Relaxed structures: Fm-3m CaSe(100) on I-42d CuAlTe2(001)

2 cells of CaSe(100) on 1 of CuAlTe2(001), with [010] along [100]; the film is strained by +1.6% and +1.6% in the plane and −0.4% along its normal. The learned potential PET-MAD placed the film on the substrate, for up to three pairs of terminations. DFT then relaxed up to 6 Å on each side of the interface, with the rest of the substrate held and the rest of the film rigid, and the same atoms of each slab alone.

The interface (7 Al, 14 Ca, 7 Cu, 14 Se and 14 Te atoms), relaxed in r2SCAN+rVV10:
56
Lattice="6.0173 0 0 0 6.0173 0 0 0 56" pbc="T T F"
Te 4.414 4.869 6.823
Cu 3.63 3.642 8.82
Al 5.474 5.573 8.915
Te 1.518 4.511 10.142
Te 4.419 1.603 10.184
Cu 2.993 6.016 11.641
Al 0.026 3.001 11.689
Te 1.504 1.451 13.171
Te 4.513 4.566 13.171
Cu 0 0 14.666
Al 3.009 3.009 14.666
Te 4.566 1.504 16.161
Te 1.451 4.513 16.161
Al 3.009 0 17.656
Cu 0 3.009 17.656
Te 1.504 1.558 19.151
Te 4.513 4.459 19.151
Al 0 0 20.646
Cu 3.009 3.009 20.646
Te 4.459 1.504 22.141
Te 1.558 4.513 22.141
Al 0.015 2.97 23.622
Cu 3.021 0.011 23.668
Te 4.617 4.591 25.121
Te 1.515 1.476 25.187
Al 2.564 3.555 26.408
Cu 0.607 5.385 26.493
Te 1.97 4.771 28.486
Se 3.963 3.466 31.432
Se 0.937 0.484 31.452
Ca 3.95 0.462 31.531
Ca 0.937 3.467 31.507
Ca 0.953 0.465 34.395
Se 3.961 0.463 34.411
Se 0.954 3.474 34.409
Ca 3.962 3.472 34.385
Se 0.955 0.464 37.34
Ca 3.963 0.464 37.34
Ca 0.955 3.472 37.34
Se 3.963 3.472 37.34
Ca 0.955 0.464 40.289
Se 3.963 0.464 40.289
Se 0.955 3.472 40.289
Ca 3.963 3.472 40.289
Se 0.955 0.464 43.238
Ca 3.963 0.464 43.238
Ca 0.955 3.472 43.238
Se 3.963 3.472 43.238
Ca 0.959 0.466 46.203
Se 3.963 0.465 46.161
Se 0.955 3.474 46.161
Ca 3.968 3.475 46.203
Ca 3.967 0.466 49.039
Ca 0.958 3.474 49.039
Se 0.957 0.467 49.15
Se 3.966 3.475 49.15

The strained slab of Fm-3m CaSe(100) alone (14 Ca and 14 Se atoms), relaxed in r2SCAN+rVV10:
28
Lattice="6.0173 0 0 0 6.0173 0 0 0 32" pbc="T T F"
Se 0.981 0.463 7.139
Se 3.989 3.471 7.139
Ca 3.99 0.461 7.25
Ca 0.982 3.469 7.25
Ca 0.981 0.46 10.084
Se 3.988 0.461 10.126
Se 0.979 3.47 10.126
Ca 3.99 3.469 10.085
Se 0.979 0.46 13.051
Ca 3.988 0.46 13.051
Ca 0.979 3.469 13.051
Se 3.988 3.469 13.051
Ca 0.979 0.46 16
Se 3.988 0.46 16
Se 0.979 3.469 16
Ca 3.988 3.469 16
Se 0.979 0.46 18.949
Ca 3.988 0.46 18.949
Ca 0.979 3.469 18.949
Se 3.988 3.469 18.949
Ca 0.984 0.462 21.914
Se 3.988 0.461 21.872
Se 0.979 3.47 21.872
Ca 3.992 3.471 21.914
Ca 3.991 0.462 24.75
Ca 0.983 3.471 24.75
Se 0.982 0.463 24.861
Se 3.99 3.472 24.861
